Relaxed structures: P-3m1 TiSe2(0001) on R-3c AlF3(0001)

7 cells of TiSe2(0001) on 4 of AlF3(0001), with [1-540] along [1-210]; the film is strained by +2.2% and +2.2% in the plane and −1.0% along its normal. The learned potential PET-MAD placed the film on the substrate, for up to three pairs of terminations. DFT then relaxed up to 6 Å on each side of the interface, with the rest of the substrate held and the rest of the film rigid, and the same atoms of each slab alone.

The interface (36 Al, 108 F, 28 Se and 14 Ti atoms), relaxed in r2SCAN+rVV10:
186
Lattice="-9.5902 0 0 4.7951 -8.3054 0 0 0 44.8" pbc="T T F"
F -2.363 -6.904 6.928
F -4.76 -2.751 6.928
F 2.723 -6.011 7.137
F 0.325 -1.858 7.137
F 1.335 -8.228 7.526
F -1.063 -4.075 7.526
Al 2.224 -7.052 8.313
Al -0.174 -2.899 8.313
Al -2.379 -6.89 8.539
Al -4.777 -2.737 8.539
F -3.902 -6.656 9.341
F -4.333 -4.217 9.329
F -6.3 -2.504 9.341
F -6.731 -0.065 9.329
F 0.884 -6.622 9.424
F -1.514 -2.469 9.424
F 2.954 -8.279 9.454
F 3.282 -5.855 9.513
F -1.46 -5.789 9.487
F 0.557 -4.127 9.454
F 0.885 -1.702 9.513
F -3.857 -1.637 9.487
Al -4.873 -5.567 10.467
Al 0.04 -5.494 10.492
Al -7.271 -1.414 10.467
Al -2.357 -1.341 10.492
F -5.273 -6.929 11.546
F -0.502 -6.91 11.508
F -3.378 -5.261 11.478
F 1.463 -5.271 11.545
F -5.736 -4.387 11.513
F -0.949 -4.408 11.531
F -7.67 -2.777 11.546
F -2.899 -2.757 11.508
F -5.776 -1.108 11.478
F -0.934 -1.119 11.545
F -3.347 -0.256 11.531
F -8.133 -0.234 11.513
Al -0.01 -8.302 12.556
Al -7.184 -4.154 12.579
Al -2.408 -4.149 12.556
Al -9.582 -0.001 12.579
F -1.441 -8.033 13.61
F 3.354 -8.033 13.61
F -3.839 -7.194 13.61
F 0.956 -7.194 13.61
F -1.913 -5.537 13.61
F 2.882 -5.537 13.61
F -3.839 -3.88 13.61
F 0.956 -3.88 13.61
F -6.236 -3.041 13.61
F -1.441 -3.041 13.61
F -4.311 -1.384 13.61
F 0.484 -1.384 13.61
Al -2.398 -6.921 14.65
Al 2.398 -6.921 14.65
Al -4.795 -2.768 14.65
Al 0 -2.768 14.65
F -0.957 -6.649 15.69
F 3.839 -6.649 15.69
F -3.354 -5.809 15.69
F 1.441 -5.809 15.69
F -5.28 -4.153 15.69
F -0.485 -4.153 15.69
F -3.354 -2.496 15.69
F 1.441 -2.496 15.69
F -5.752 -1.657 15.69
F -0.957 -1.657 15.69
F -7.677 0 15.69
F -2.882 0 15.69
Al -4.795 -5.537 16.73
Al 0 -5.537 16.73
Al -7.193 -1.384 16.73
Al -2.398 -1.384 16.73
F -4.311 -6.921 17.77
F 0.484 -6.921 17.77
F -6.236 -5.264 17.77
F -1.441 -5.264 17.77
F -3.839 -4.425 17.77
F 0.957 -4.425 17.77
F -6.708 -2.768 17.77
F -1.913 -2.768 17.77
F -8.634 -1.112 17.77
F -3.839 -1.112 17.77
F -6.236 -0.273 17.77
F -1.441 -0.273 17.77
Al -2.398 -4.153 18.81
Al 2.398 -4.153 18.81
Al -4.795 0 18.81
Al 0 0 18.81
F -3.354 -8.033 19.85
F 1.441 -8.033 19.85
F -0.957 -7.194 19.85
F 3.839 -7.194 19.85
F -2.882 -5.537 19.85
F 1.913 -5.537 19.85
F -5.752 -3.88 19.85
F -0.957 -3.88 19.85
F -3.354 -3.041 19.85
F 1.441 -3.041 19.85
F -5.28 -1.384 19.85
F -0.485 -1.384 19.85
Al -2.403 -6.919 20.88
Al 2.402 -6.917 20.905
Al -4.799 -2.768 20.879
Al 0.007 -2.776 20.908
F -3.868 -6.696 21.918
F -1.451 -5.808 21.91
F -4.316 -4.147 21.91
F -6.251 -2.537 21.927
F -1.457 -2.508 21.916
F -3.869 -1.621 21.893
F -6.708 -0.008 21.885
F -1.909 -0.015 21.92
F 0.961 -6.653 21.952
F -6.213 -5.821 21.983
F 0.46 -4.163 21.977
F -8.611 -1.66 21.971
Al -2.441 -1.416 22.942
Al -0.057 -5.591 23.012
Al -4.711 -5.518 22.982
Al -7.108 -1.355 22.97
F -3.27 -5.279 23.916
F -5.688 -1.073 23.939
F -0.553 -6.989 24.003
F 1.442 -5.273 24.03
F -2.991 -2.771 23.958
F -0.937 -1.164 23.951
F -3.25 -0.278 24.027
F -5.286 -6.871 24.108
F -0.937 -4.522 24.115
F -5.679 -4.41 24.077
F -7.672 -2.7 24.086
F -8.083 -0.248 24.072
Al -7.178 -4.147 24.89
Al -0.016 -0.044 24.859
Al 0.187 -8.243 25.136
Al -2.342 -3.965 25.132
F -1.327 -2.898 25.921
F 0.943 -7.011 25.975
F -3.382 -4.634 26.226
F -4.932 -1.153 26.209
F -7.175 -4.039 26.492
F -0.01 -0.077 26.465
Se -1.136 -7.855 29.026
Se -1.802 -4.311 29.048
Se -5.235 -3.124 29.033
Se 0.924 -1.944 29.029
Se -2.499 -0.745 29.017
Se -4.554 -6.657 29.051
Se 1.604 -5.503 29.062
Ti 0.922 -7.476 30.528
Ti -2.509 -6.279 30.545
Ti -5.933 -5.093 30.54
Ti 0.237 -3.916 30.543
Ti -3.188 -2.721 30.511
Ti -6.611 -1.542 30.506
Ti -0.447 -0.351 30.517
Se -3.188 -8.271 32.004
Se 2.978 -7.087 32.011
Se -0.448 -5.9 32.022
Se -3.871 -4.695 32.018
Se -7.295 -3.509 32.017
Se -1.135 -2.325 32.008
Se -4.56 -1.149 32.002
Se -1.147 -7.861 35.046
Se -4.572 -6.675 35.046
Se 1.593 -5.488 35.046
Se -1.832 -4.302 35.046
Se -5.257 -3.115 35.046
Se 0.908 -1.929 35.046
Se -2.517 -0.742 35.046
Ti 0.903 -7.454 36.538
Ti -2.522 -6.268 36.538
Ti -5.947 -5.082 36.538
Ti 0.218 -3.895 36.538
Ti -3.207 -2.708 36.538
Ti -6.632 -1.522 36.538
Ti -0.467 -0.336 36.538
Se -3.204 -8.256 38.024
Se 2.961 -7.069 38.024
Se -0.464 -5.883 38.024
Se -3.889 -4.697 38.024
Se -7.315 -3.51 38.024
Se -1.149 -2.324 38.024
Se -4.574 -1.137 38.024

The strained slab of P-3m1 TiSe2(0001) alone (28 Se and 14 Ti atoms), relaxed in r2SCAN+rVV10:
42
Lattice="-9.5902 0 0 4.7951 -8.3054 0 0 0 22.4" pbc="T T F"
Se -1.161 -7.849 6.641
Se -4.586 -6.663 6.641
Se 1.579 -5.476 6.641
Se -1.846 -4.29 6.641
Se -5.271 -3.103 6.641
Se 0.894 -1.917 6.641
Se -2.531 -0.73 6.641
Ti 0.898 -7.445 8.131
Ti -2.528 -6.257 8.131
Ti -5.953 -5.071 8.13
Ti 0.213 -3.884 8.133
Ti -3.212 -2.698 8.13
Ti -6.638 -1.511 8.129
Ti -0.472 -0.325 8.131
Se -3.22 -8.248 9.617
Se 2.946 -7.061 9.617
Se -0.48 -5.875 9.618
Se -3.905 -4.688 9.617
Se -7.33 -3.501 9.617
Se -1.165 -2.315 9.618
Se -4.59 -1.129 9.617
Se -1.16 -7.852 12.669
Se -4.585 -6.665 12.669
Se 1.58 -5.479 12.669
Se -1.845 -4.292 12.669
Se -5.27 -3.106 12.669
Se 0.895 -1.919 12.669
Se -2.53 -0.733 12.669
Ti 0.89 -7.445 14.161
Ti -2.535 -6.258 14.161
Ti -5.96 -5.072 14.161
Ti 0.205 -3.885 14.161
Ti -3.22 -2.699 14.161
Ti -6.645 -1.512 14.161
Ti -0.48 -0.326 14.161
Se -3.217 -8.246 15.648
Se 2.948 -7.06 15.648
Se -0.477 -5.873 15.648
Se -3.902 -4.687 15.648
Se -7.327 -3.5 15.648
Se -1.162 -2.314 15.648
Se -4.587 -1.127 15.648

The interface (36 Al, 108 F, 28 Se and 14 Ti atoms), relaxed in r2SCAN+rVV10:
186
Lattice="-9.5902 0 0 4.7951 -8.3054 0 0 0 46.08" pbc="T T F"
F 2.425 -6.735 6.589
F 0.027 -2.582 6.589
Al 2.452 -6.866 8.214
Al 0.054 -2.714 8.214
F -4.001 -6.348 8.866
F -1.356 -5.573 8.937
F -6.399 -2.195 8.866
F -3.754 -1.42 8.937
F 3.098 -8.258 8.974
F 0.938 -6.662 8.982
F -6.295 -5.58 9.015
F 0.7 -4.105 8.974
F -1.46 -2.51 8.982
F -8.692 -1.428 9.015
Al -0.079 -5.516 10.012
Al -2.476 -1.363 10.012
Al -4.809 -5.612 10.116
Al -7.207 -1.459 10.116
F -3.366 -5.192 11.049
F -5.726 -4.38 11.046
F -5.763 -1.04 11.049
F -8.123 -0.228 11.046
F -5.352 -6.941 11.123
F -0.512 -6.894 11.087
F 1.435 -5.284 11.061
F -0.906 -4.34 11.128
F -7.749 -2.789 11.123
F -2.909 -2.741 11.087
F -0.963 -1.131 11.061
F -3.304 -0.188 11.128
Al 0.009 -8.269 12.119
Al 2.387 -4.186 12.128
Al -2.388 -4.117 12.119
Al -0.01 -0.033 12.128
F 2.913 -5.56 13.145
F 0.515 -1.407 13.145
F 3.354 -8.067 13.19
F -1.442 -8.03 13.171
F -3.843 -7.209 13.155
F 0.946 -7.163 13.187
F -1.931 -5.532 13.152
F -3.839 -3.878 13.171
F 0.956 -3.914 13.19
F -6.241 -3.057 13.155
F -1.452 -3.01 13.187
F -4.329 -1.379 13.152
Al -2.398 -6.921 14.214
Al 2.398 -6.921 14.214
Al -4.795 -2.768 14.214
Al 0 -2.768 14.214
F -0.957 -6.649 15.254
F 3.839 -6.649 15.254
F -3.354 -5.809 15.254
F 1.441 -5.809 15.254
F -5.28 -4.153 15.254
F -0.485 -4.153 15.254
F -3.354 -2.496 15.254
F 1.441 -2.496 15.254
F -5.752 -1.657 15.254
F -0.957 -1.657 15.254
F -7.677 0 15.254
F -2.882 0 15.254
Al -4.795 -5.537 16.294
Al 0 -5.537 16.294
Al -7.193 -1.384 16.294
Al -2.398 -1.384 16.294
F -4.311 -6.921 17.334
F 0.484 -6.921 17.334
F -6.236 -5.264 17.334
F -1.441 -5.264 17.334
F -3.839 -4.425 17.334
F 0.957 -4.425 17.334
F -6.708 -2.768 17.334
F -1.913 -2.768 17.334
F -8.634 -1.112 17.334
F -3.839 -1.112 17.334
F -6.236 -0.273 17.334
F -1.441 -0.273 17.334
Al -2.398 -4.153 18.374
Al 2.398 -4.153 18.374
Al -4.795 0 18.374
Al 0 0 18.374
F -3.354 -8.033 19.414
F 1.441 -8.033 19.414
F -0.957 -7.194 19.414
F 3.839 -7.194 19.414
F -2.882 -5.537 19.414
F 1.913 -5.537 19.414
F -5.752 -3.88 19.414
F -0.957 -3.88 19.414
F -3.354 -3.041 19.414
F 1.441 -3.041 19.414
F -5.28 -1.384 19.414
F -0.485 -1.384 19.414
Al -2.398 -6.921 20.454
Al 2.398 -6.921 20.454
Al -4.795 -2.768 20.454
Al 0 -2.768 20.454
F 0.962 -6.686 21.522
F -3.834 -6.626 21.505
F -1.428 -5.818 21.516
F 3.336 -5.782 21.47
F 0.505 -4.17 21.477
F -4.311 -4.143 21.501
F -6.229 -2.476 21.511
F -1.445 -2.533 21.505
F -3.825 -1.661 21.508
F 0.941 -1.633 21.475
F -6.709 -0.001 21.486
F -1.885 -0.018 21.468
Al -4.831 -5.526 22.541
Al 0.033 -5.546 22.541
Al -7.222 -1.372 22.543
Al -2.364 -1.393 22.53
F -5.384 -6.934 23.505
F -0.912 -4.376 23.537
F -7.779 -2.773 23.516
F -3.307 -0.22 23.523
F -0.519 -6.919 23.634
F 1.465 -5.275 23.595
F -3.411 -5.213 23.607
F -5.768 -4.393 23.574
F -2.933 -2.773 23.601
F -5.802 -1.063 23.613
F -0.924 -1.127 23.574
F -8.155 -0.232 23.57
Al -2.328 -4.173 24.549
Al -4.777 -8.228 24.628
Al -7.182 -4.07 24.64
Al -4.709 -0.03 24.556
F 3.188 -8.216 25.585
F 0.791 -4.023 25.644
F -1.611 -2.849 25.614
F -4.14 -7.121 25.704
F 0.808 -7.026 25.654
F 2.907 -5.521 25.669
F -6.517 -2.973 25.702
F 0.508 -1.365 25.676
F -2.091 -5.221 25.804
F -4.465 -1.107 25.786
Al 2.365 -6.962 26.403
Al -0.089 -2.779 26.422
F 2.428 -7.03 28.017
F -0.181 -2.783 28.038
Se -2.538 -7.608 30.623
Se 0.871 -6.411 30.647
Se -5.281 -5.235 30.622
Se -1.853 -4.052 30.63
Se 1.583 -2.865 30.644
Se -4.595 -1.674 30.624
Se -1.165 -0.49 30.625
Ti -0.488 -8.003 32.125
Ti 2.937 -6.818 32.114
Ti -3.232 -5.631 32.117
Ti 0.194 -4.442 32.134
Ti -5.965 -3.258 32.127
Ti -2.542 -2.074 32.109
Ti -8.705 -0.887 32.114
Se -4.599 -7.218 33.6
Se -1.18 -6.031 33.61
Se 2.257 -4.847 33.608
Se -3.908 -3.657 33.604
Se -0.49 -2.466 33.605
Se -6.652 -1.282 33.607
Se -3.226 -0.1 33.599
Se -2.536 -7.609 36.636
Se 0.889 -6.422 36.636
Se -5.276 -5.236 36.636
Se -1.851 -4.049 36.636
Se 1.574 -2.863 36.636
Se -4.591 -1.677 36.636
Se -1.166 -0.49 36.636
Ti -0.486 -8.016 38.129
Ti 2.939 -6.829 38.129
Ti -3.226 -5.643 38.129
Ti 0.199 -4.456 38.129
Ti -5.966 -3.27 38.129
Ti -2.541 -2.083 38.129
Ti -8.707 -0.897 38.129
Se -4.594 -7.214 39.615
Se -1.169 -6.028 39.615
Se 2.256 -4.841 39.615
Se -3.909 -3.655 39.615
Se -0.484 -2.468 39.615
Se -6.649 -1.282 39.615
Se -3.224 -0.095 39.615
